Relaxed structures: amorphous Si33Ge32Te35

A learned potential made each cell by melting and quenching, and DFT then relaxed it at 0 K.

A cell of the glass, with its volume free (32 Ge, 33 Si and 35 Te atoms), relaxed in r2SCAN+rVV10:
100
Lattice="14.0436 0 0 0 14.0436 0 0 0 14.0436" pbc="T T T"
Ge 11.757 3.178 0.006
Te 11.333 12.67 0.113
Ge 9.237 9.219 0.489
Ge 11.587 8.542 0.627
Te 4.832 7.59 0.809
Si 13.1 4.902 1.039
Si 6.486 2.363 1.094
Te 4.654 0.549 1.166
Si 9.74 0.181 1.341
Te 0.355 0.987 1.304
Ge 0.013 11.882 1.512
Si 11.34 6.366 1.563
Si 9.134 5.583 1.651
Si 10.921 2.062 1.983
Ge 2.477 4.046 2.291
Ge 2.588 1.632 2.518
Ge 12.761 9.738 2.488
Te 2.488 11.634 2.665
Ge 7.359 6.727 2.847
Si 9.397 3.595 2.869
Ge 8.338 9.055 2.856
Si 0.224 4.481 3.103
Si 7.342 2.553 3.246
Te 8.735 12.893 3.186
Te 12.859 12.719 3.839
Ge 12.217 1.316 3.886
Si 11.474 6.593 3.886
Te 0.721 8.586 3.883
Ge 6.505 10.628 3.892
Te 3.858 5.159 4.285
Te 10.733 9.045 4.269
Si 13.738 6.379 4.468
Si 1.361 12.851 4.537
Ge 0.178 2.544 4.628
Ge 6.26 4.095 4.737
Te 4.911 13.446 4.671
Ge 7.402 0.654 4.835
Si 10.158 4.801 4.752
Ge 2.411 1.049 4.9
Te 8.003 6.016 5.437
Te 5.275 8.554 5.388
Te 10.473 1.066 5.857
Te 8.014 11.267 6.14
Ge 3.151 3.18 6.37
Ge 11.041 3.496 6.622
Ge 13.513 3.454 6.827
Te 1.578 11.797 6.806
Te 5.734 2.78 6.898
Ge 13.832 5.894 6.86
Ge 13.715 9.682 7.022
Ge 13.325 13.447 6.955
Ge 6.16 13.239 7.063
Si 6.359 9.748 7.31
Te 11.725 11.365 7.443
Te 11.592 7.229 7.498
Te 2.059 6.836 7.908
Te 7.802 7.927 8.387
Te 4.714 11.21 8.412
Te 9.339 3.815 8.58
Ge 0.137 2.551 9.001
Te 3.739 0.94 9.113
Te 13.789 0.067 9.49
Te 0.673 9.331 9.803
Ge 2.376 3.056 9.924
Te 6.434 5.185 9.978
Si 2.384 5.466 10.047
Si 11.129 6.992 9.998
Si 10.843 4.692 10.452
Te 7.121 13.186 10.482
Ge 9.136 8.301 10.622
Si 12.994 3.751 10.679
Te 9.762 10.809 10.653
Te 10.648 0.805 10.842
Si 13.201 7.57 10.913
Te 4.496 8.674 10.854
Si 5.435 0.951 10.996
Si 4.388 6.179 11.117
Si 0.337 5.574 11.294
Ge 6.64 2.982 11.406
Te 13.399 11.051 11.714
Si 8.841 2.161 12.034
Si 12.544 1.964 12.136
Ge 2.407 2.613 12.413
Te 2.222 12.853 12.494
Si 9.967 4.124 12.596
Si 3.87 0.715 12.719
Ge 0.628 0.947 12.755
Ge 8.134 7.754 12.849
Si 5.94 8.839 12.926
Si 13.153 8.805 12.885
Ge 7.407 12.756 13.031
Ge 9.342 11.265 13.19
Si 4.521 5.546 13.39
Si 6.327 4.086 13.529
Si 8.282 5.427 13.561
Si 0.698 5.794 13.605
Ge 8.033 0.936 13.942
Te 1.36 8.239 13.898
Si 2.567 4.472 13.972
Te 5.551 11.132 13.995

A cell of the glass, with its volume free (32 Ge, 33 Si and 35 Te atoms), relaxed in r2SCAN+rVV10:
100
Lattice="14.0542 0 0 0 14.0542 0 0 0 14.0542" pbc="T T T"
Ge 7.606 7.844 0.078
Te 13.256 11.736 0.072
Te 7.27 1.238 0.392
Te 2.663 8.421 0.398
Si 6.616 5.742 0.511
Ge 6.122 9.707 0.62
Te 3.155 12.373 0.65
Ge 10.302 10.381 1.154
Si 8.509 4.553 1.278
Te 7.807 11.555 1.354
Si 10.263 6.074 1.465
Te 0.68 0.819 1.74
Si 9.334 8.168 1.701
Ge 1.339 10.568 1.712
Te 10.994 13.669 1.861
Si 3.25 5.27 2.087
Si 13.638 4.713 2.329
Si 5.359 6.289 2.48
Si 5.348 8.725 2.694
Si 7.683 1.472 2.919
Te 1.25 6.485 3.043
Si 11.566 5.476 3.276
Ge 0.617 2.856 3.425
Si 7.986 3.76 3.415
Te 3.3 3.066 3.483
Te 3.132 9.368 3.7
Si 9.682 0.573 3.75
Te 5.766 0.091 3.854
Si 8.6 8.189 3.921
Ge 10.95 10.982 3.932
Ge 13.934 13.572 4.18
Si 6.208 5.045 4.321
Te 12.449 7.641 4.26
Si 6.795 9.599 4.333
Si 10.038 4.216 4.568
Ge 7.047 12.015 4.802
Te 2.383 13.467 4.906
Ge 9.402 12.624 5.004
Ge 10.926 2.102 5.139
Si 10.449 8.96 5.073
Ge 13.349 1.735 5.19
Si 12.874 11.645 5.252
Si 7.583 6.606 5.379
Ge 4.789 3.592 5.83
Ge 2.78 11.048 5.817
Te 0.421 9.969 6.292
Si 9.243 5.328 6.465
Te 6.229 8.428 6.536
Te 3.217 5.531 6.818
Te 13.191 5.308 6.861
Ge 6.422 12.326 7.242
Ge 12.345 12.989 7.192
Si 9.921 13.403 7.219
Si 13.613 1.034 7.435
Ge 10.154 1.736 7.483
Si 10.966 6.38 7.627
Te 10.501 8.867 7.593
Te 8.118 3.407 7.68
Te 5.794 0.646 8.084
Te 4.322 10.953 8.125
Te 1.965 0.962 8.165
Te 8.577 11.992 8.89
Ge 12.125 1.962 9.039
Ge 13.085 4.219 9.284
Si 3.106 5.181 9.299
Te 12.989 11.973 9.536
Ge 11.544 6.01 9.912
Te 3.063 7.658 9.872
Te 13.322 7.92 9.902
Te 7.126 7.833 10.146
Ge 4.029 13.005 10.07
Ge 7.372 0.088 10.327
Ge 1.219 4.127 10.417
Te 5.204 4.116 10.474
Si 1.884 1.862 10.57
Si 12.509 0.181 10.669
Te 2.179 10.967 11.136
Ge 4.219 1.603 11.299
Te 9.07 3.631 11.531
Te 6.053 12.08 11.558
Ge 4.963 7.907 11.667
Si 10.156 5.939 11.832
Ge 12.57 9.834 11.866
Si 0.364 0.743 11.982
Te 10.393 13.853 12.042
Si 8.765 7.837 12.058
Ge 0.976 7.775 12.181
Te 9.889 10.116 12.158
Ge 1.052 5.3 12.571
Ge 5.031 5.62 12.719
Ge 1.251 12.689 12.892
Ge 4.212 10.035 13.009
Si 11.596 5.885 13.648
Si 13.325 1.86 13.815
Te 3.492 2.107 13.85
Ge 3.049 4.677 13.797
Si 9.176 2.804 13.947
Si 11.02 1.295 14.023
Ge 13.385 4.29 13.998
Te 12.873 8.052 13.997

A cell of the glass, with its volume free (32 Ge, 33 Si and 35 Te atoms), relaxed in r2SCAN+rVV10:
100
Lattice="14.075 0 0 0 14.075 0 0 0 14.075" pbc="T T T"
Si 6.061 9.894 0.041
Si 9.632 11.644 0.153
Ge 7.181 2.703 0.479
Si 8.219 4.988 0.506
Si 8.34 9.754 0.518
Te 5.178 7.531 0.592
Te 11.967 10.596 0.725
Ge 1.414 12.352 0.895
Ge 11.279 8.025 1.137
Si 6.264 13.309 1.175
Te 4.602 11.399 1.406
Te 1.97 9.327 1.457
Si 8.57 13.116 1.709
Ge 13.579 13.977 1.725
Te 9.32 1.481 1.752
Te 13.555 2.886 1.99
Si 0.07 5.464 1.989
Ge 2.75 2.007 2.17
Si 9.219 8.454 2.192
Te 5.37 3.14 2.511
Ge 4.748 0.537 2.569
Te 8.044 6.27 2.736
Ge 12.644 7.108 2.928
Te 2.23 5.662 3.287
Te 11.76 13.456 3.623
Ge 10.206 9.998 3.805
Te 8.157 11.78 3.87
Te 10.661 4.002 4.115
Te 13.865 9.14 4.165
Te 1.341 13.694 4.223
Ge 13.282 3.221 4.8
Si 11.425 6.347 4.836
Ge 3.954 13.671 4.777
Te 4.201 9.134 4.916
Te 7.56 1.599 5.011
Ge 1.156 7.044 5.242
Si 12.121 1.114 5.528
Te 9.767 8.017 5.736
Ge 12.036 10.355 5.802
Ge 14.037 12.08 5.908
Ge 9.963 2.12 5.988
Te 5.548 5.182 6.058
Ge 3.921 11.48 6.051
Ge 4.055 1.378 6.539
Te 13.297 5.814 6.512
Te 1.88 2.888 6.639
Si 6.028 2.785 6.652
Ge 2.924 7.721 6.802
Si 1.85 11.513 7.214
Ge 12.949 13.795 7.344
Te 8.993 13.001 7.556
Te 5.727 11.019 7.859
Ge 3.666 5.501 7.965
Te 10.123 5.364 8.051
Si 9.553 2.894 8.232
Ge 1.622 9.355 8.171
Te 13.048 8.935 8.361
Si 3.929 0.368 8.674
Ge 7.288 2.338 8.66
Si 11.127 13.265 8.818
Te 8.928 9.268 8.868
Ge 2.053 13.057 9.012
Te 5.542 7.283 9.094
Ge 1.283 2.454 9.206
Si 0.128 0.322 9.327
Si 7.69 0.086 9.439
Si 5.656 13.055 9.356
Te 10.994 1.591 9.926
Si 9.362 6.928 9.903
Te 0.078 4.653 10.014
Te 3.661 2.301 10.266
Si 2.327 9.753 10.389
Ge 7.232 6.004 10.695
Si 12.343 9.674 10.73
Si 11.479 11.918 10.76
Te 7.061 3.476 11.021
Ge 4.319 8.588 10.995
Si 2.658 11.983 11.049
Si 8.143 10.164 11.142
Si 4.932 12.336 11.448
Ge 13.362 13.326 11.444
Ge 10.88 7.854 11.585
Ge 8.687 0.432 11.677
Si 5.885 10.25 11.788
Ge 0.412 9.688 11.876
Si 9.4 12.108 11.897
Si 0.911 4.45 12.368
Si 0.905 11.946 12.598
Te 3.422 4.732 12.715
Si 8.811 8.538 12.678
Si 3.427 7.268 12.784
Te 5.928 0.174 12.875
Ge 7.319 6.652 13.063
Te 12.253 0.82 13.243
Si 11.756 6.577 13.392
Si 1.327 8.143 13.46
Ge 0.266 2.431 13.559
Te 10.504 4.388 13.617
Te 2.4 0.932 13.795
Ge 0.011 6.172 13.76

A cell of the glass, with its volume free (32 Ge, 33 Si and 35 Te atoms), relaxed in r2SCAN+rVV10:
100
Lattice="14.0061 0 0 0 14.0061 0 0 0 14.0061" pbc="T T T"
Te 12.359 6.251 0.188
Te 3.31 0.062 0.332
Te 0.593 2.877 0.714
Ge 9.865 5.859 0.836
Te 11.309 13.697 0.772
Te 7.069 0.421 0.873
Ge 9.825 3.414 1.18
Te 1.587 7.219 1.417
Te 6.867 10.109 1.392
Ge 0.85 13.994 1.522
Si 0.291 9.384 1.708
Te 2.104 11.118 1.917
Si 10.418 9.445 2.071
Si 4.954 0.46 2.229
Ge 5.476 6.024 2.221
Te 7.419 3.753 2.334
Ge 9.147 13.476 2.406
Si 9.305 7.42 2.621
Si 8.837 11.076 2.608
Si 7.011 7.914 2.805
Te 11.63 2.54 2.953
Ge 12.463 9.554 3.318
Ge 3.454 7.15 3.413
Te 3.897 2.453 3.451
Te 12.908 12.189 3.749
Te 5.066 12.596 3.884
Ge 1.638 0.336 3.963
Te 12.413 5.963 4.095
Si 8.559 4.335 4.529
Si 9.9 6.337 4.605
Ge 1.526 11.827 4.733
Ge 8.994 0.332 4.819
Te 2.087 5.33 4.829
Si 9.981 2.547 4.873
Si 6.595 8.828 5.02
Te 8.238 10.844 5.036
Te 3.988 9.101 5.164
Si 6.609 0.043 5.293
Te 0.024 1.837 5.289
Ge 5.423 2.102 5.577
Ge 11.832 9.21 5.74
Si 0.056 6.249 6.016
Si 6.938 3.86 6.155
Ge 11.943 11.666 6.168
Te 5.367 5.788 6.441
Si 9.911 7.76 6.459
Si 10.232 13.264 6.674
Te 0.125 8.617 6.9
Si 7.775 8.554 7.096
Ge 10.494 2.885 7.209
Te 0.161 12.22 7.466
Ge 6.477 13.121 7.469
Te 3.738 2.077 7.65
Te 4.625 11.301 7.573
Ge 13.988 0.88 7.783
Ge 11.525 0.833 7.968
Si 8.244 3.3 8.044
Te 0.086 4.683 8.018
Si 8.64 12.499 8.2
Si 6.636 6.923 8.326
Si 11.611 4.593 8.445
Si 10.34 6.526 8.394
Si 8.56 10.205 8.695
Ge 5.545 0.769 8.993
Si 8.313 5.475 9.009
Te 11.076 10.157 9.097
Ge 2.309 7.759 9.155
Si 7.561 1.79 9.748
Ge 1.742 0.291 9.809
Ge 4.845 7.529 9.813
Si 4.315 11.124 10.067
Si 8.965 13.907 10.052
Te 1.935 10.298 10.246
Si 11.229 0.391 10.293
Ge 10.998 7.81 10.353
Si 11.296 4.299 10.785
Te 1.905 2.776 11.028
Si 5.637 9.444 11.026
Si 7.893 10.034 10.957
Ge 12.307 12.274 10.962
Te 4.658 13.449 11.063
Ge 8.932 4.965 11.243
Te 4.999 5.446 11.394
Te 1.454 6.399 11.435
Ge 12.623 6.279 11.563
Si 11.617 2.207 11.777
Te 7.443 2.933 12.031
Ge 9.383 8.527 12.072
Te 8.211 12.478 12.094
Te 0.438 13.499 12.261
Si 13.878 1.969 12.438
Ge 1.897 8.731 12.812
Si 10.705 12.06 12.878
Ge 8.346 6.548 13.033
Ge 9.751 1.647 13.321
Te 4.648 8.944 13.302
Te 13.317 10.011 13.42
Ge 3.108 2.816 13.617
Ge 5.888 6.551 13.656
Ge 10.687 9.823 13.723

A cell of the glass, with its volume free (32 Ge, 33 Si and 35 Te atoms), relaxed in r2SCAN+rVV10:
100
Lattice="14.1465 0 0 0 14.1465 0 0 0 14.1465" pbc="T T T"
Si 10.581 4.933 0.177
Te 13.67 10.656 0.652
Te 1.99 14.053 0.672
Te 13.072 4.639 0.957
Ge 1.345 6.164 1.006
Ge 11.453 9.314 1.071
Te 9.24 1.305 1.168
Ge 11.827 0.749 1.717
Te 5.517 0.686 1.781
Te 2.659 3.988 1.822
Te 3.453 10.187 1.868
Te 9.708 11.092 1.92
Si 6.959 4.432 2.03
Te 9.316 5.454 2.256
Ge 1.201 8.551 2.353
Ge 11.493 12.746 2.887
Te 12.171 7.6 2.961
Ge 1.206 0.557 3.088
Ge 13.37 2.3 3.116
Si 13.354 11.288 3.081
Te 5.56 6.238 3.19
Ge 7.015 2.353 3.468
Ge 6.935 8.538 3.483
Ge 3.671 1.075 3.747
Si 2.991 11.36 4.016
Si 0.931 12.489 4.078
Si 12.482 9.554 4.516
Te 4.657 13.034 4.875
Te 4.765 3.039 4.982
Si 11.906 1.782 5.084
Te 1.785 7.755 5.056
Te 8.156 11.632 5.105
Te 9.004 7.529 5.173
Ge 10.173 9.95 5.43
Te 9.752 3.081 5.484
Te 11.415 13.402 5.538
Te 0.535 4.091 5.576
Ge 5.548 8.962 5.604
Si 3.27 9.732 5.619
Si 13.961 12.839 6.118
Ge 13.639 8.501 6.501
Si 13.29 2.413 6.835
Te 5.369 6.603 6.948
Ge 6.782 10.543 7.059
Ge 2.722 4.073 7.208
Ge 0.478 0.533 7.448
Te 6.941 0.539 7.394
Ge 13.654 10.867 7.524
Ge 7.882 7.153 7.561
Te 11.518 6.565 7.735
Te 2.697 10.824 7.831
Te 10.916 10.726 7.866
Si 9.793 3.214 8.039
Ge 2.582 1.68 8.094
Ge 5.11 11.823 8.359
Ge 4.538 0.052 8.469
Si 12.053 3.108 8.699
Ge 9.241 5.446 8.699
Ge 7.938 9.246 8.847
Te 1.965 7.715 8.908
Ge 1.218 5.135 8.978
Si 8.512 1.525 9.091
Te 5.574 3.575 9.19
Si 12.961 5.191 9.296
Si 4.447 7.335 9.305
Si 14.006 0.028 9.718
Ge 10.334 8.854 9.777
Te 10.142 13.882 9.77
Te 13.747 11.697 10.063
Si 12.066 1.309 10.182
Si 6.066 8.829 10.32
Ge 1.799 1.231 10.49
Si 4.497 5.359 10.625
Si 5.466 11.102 10.721
Si 7.06 2.226 10.778
Ge 3.813 14.043 10.856
Ge 8.708 5.726 11.118
Ge 2.245 4.903 11.185
Si 12.766 5.779 11.524
Te 3.213 11.616 11.668
Te 10.565 10.639 11.845
Si 7.088 7.368 11.883
Ge 5.799 0.615 12.06
Te 13.933 7.972 12.14
Te 7.151 12.47 12.131
Si 1.546 2.906 12.199
Si 8.014 3.705 12.293
Si 11.816 1.991 12.385
Ge 10.649 6.39 12.425
Ge 13.46 3.725 12.657
Si 5.43 5.951 12.666
Si 1.764 6.564 12.825
Si 10.254 8.619 13.246
Si 9.888 2.859 13.436
Te 3.886 7.836 13.389
Te 12.43 13.977 13.471
Si 5.054 2.103 13.849
Si 6.296 4.139 13.906
Te 7.854 8.448 14.044
Si 2.708 2.257 14.095

A cell of the glass, with its volume free (32 Ge, 33 Si and 35 Te atoms), relaxed in r2SCAN+rVV10:
100
Lattice="13.997 0 0 0 13.997 0 0 0 13.997" pbc="T T T"
Si 12.87 4.181 0.241
Te 4.37 6.549 0.325
Te 3.241 11.105 0.518
Si 9.881 0.376 0.726
Si 7.499 0.453 0.827
Te 12.272 6.519 0.952
Ge 2.269 5.275 1.117
Te 7.45 10.123 1.136
Ge 6.661 2.742 1.188
Ge 3.057 8.595 1.668
Te 8.852 4.18 1.857
Te 10.743 12.39 2.078
Te 0.011 0.735 2.203
Ge 10.468 2.18 2.224
Si 12.75 2.927 2.216
Si 0.376 6.421 2.404
Te 2.828 3.111 2.536
Ge 5.383 9.12 2.59
Te 6.925 13.211 2.993
Te 6.948 6.962 3.065
Si 5.283 3.129 3.243
Te 11.671 8.927 3.519
Te 1.473 10.317 3.695
Te 3.376 13.732 3.801
Te 13.576 4.554 4.007
Si 0.065 8.169 4.035
Si 9.297 12.936 4.049
Si 9.817 1.207 4.343
Si 5.357 5.308 4.323
Te 3.09 6.431 4.275
Si 5.489 1.182 4.698
Ge 0.045 0.211 4.845
Te 5.407 10.258 5.003
Te 9.787 5.721 5.25
Ge 9.09 10.763 5.308
Ge 8.002 7.796 5.489
Te 11.995 1.876 5.569
Si 11.485 10.27 5.663
Si 2.347 1.016 5.78
Te 8.109 2.36 5.903
Ge 4.148 8.154 5.936
Ge 13.176 11.943 6.003
Te 4.045 2.927 6.275
Si 0.333 7.51 6.339
Ge 1.489 11.137 6.276
Te 5.962 6.247 6.727
Ge 12.271 8.511 7.187
Ge 2.133 8.9 7.186
Si 10.81 6.549 7.366
Te 7.932 12.069 7.514
Ge 2.375 13.234 7.466
Si 8.746 0.535 7.585
Ge 11.099 0.796 7.753
Te 0.716 2.784 7.838
Ge 0.436 5.437 7.803
Ge 12.549 12.903 8.198
Te 4.226 11.698 8.563
Ge 12.176 5.034 8.666
Te 8.978 7.309 8.886
Ge 11.223 2.788 9.142
Ge 0.629 13.566 9.299
Te 5.476 1.272 9.473
Ge 2.547 8.401 9.514
Ge 12.387 9.283 9.536
Te 8.758 3.707 9.625
Te 6.147 9.154 9.577
Si 7.989 1.311 9.662
Ge 2.736 2.489 9.654
Si 1.782 6.148 9.682
Ge 11.347 11.484 9.785
Si 8.971 11.787 9.908
Te 3.891 4.839 9.968
Ge 0.674 9.561 10.511
Ge 10.877 7.706 10.651
Si 1.342 11.845 10.804
Ge 12.181 5.712 11.046
Si 3.675 12.093 10.991
Si 7.87 10.131 11.151
Si 0.064 0.933 11.318
Ge 4.342 8.12 11.328
Si 8.533 13.708 11.255
Ge 11.817 1.846 11.353
Si 4.816 0.078 11.63
Si 0.481 6.136 11.639
Si 1.746 2.455 11.896
Si 11.702 12.13 12.073
Si 9.519 8.812 12.176
Si 10.502 0.123 12.444
Si 4.391 10.361 12.39
Ge 11.292 3.934 12.506
Te 6.68 3.515 12.659
Te 0.89 8.359 12.819
Si 6.764 13.38 12.793
Si 6.567 11.029 12.908
Te 0.098 12.769 12.884
Ge 8.99 4.684 13.12
Ge 1.009 4.369 13.179
Te 3.581 1.444 13.359
Te 11.261 10.091 13.508
Te 8.333 7.242 13.724
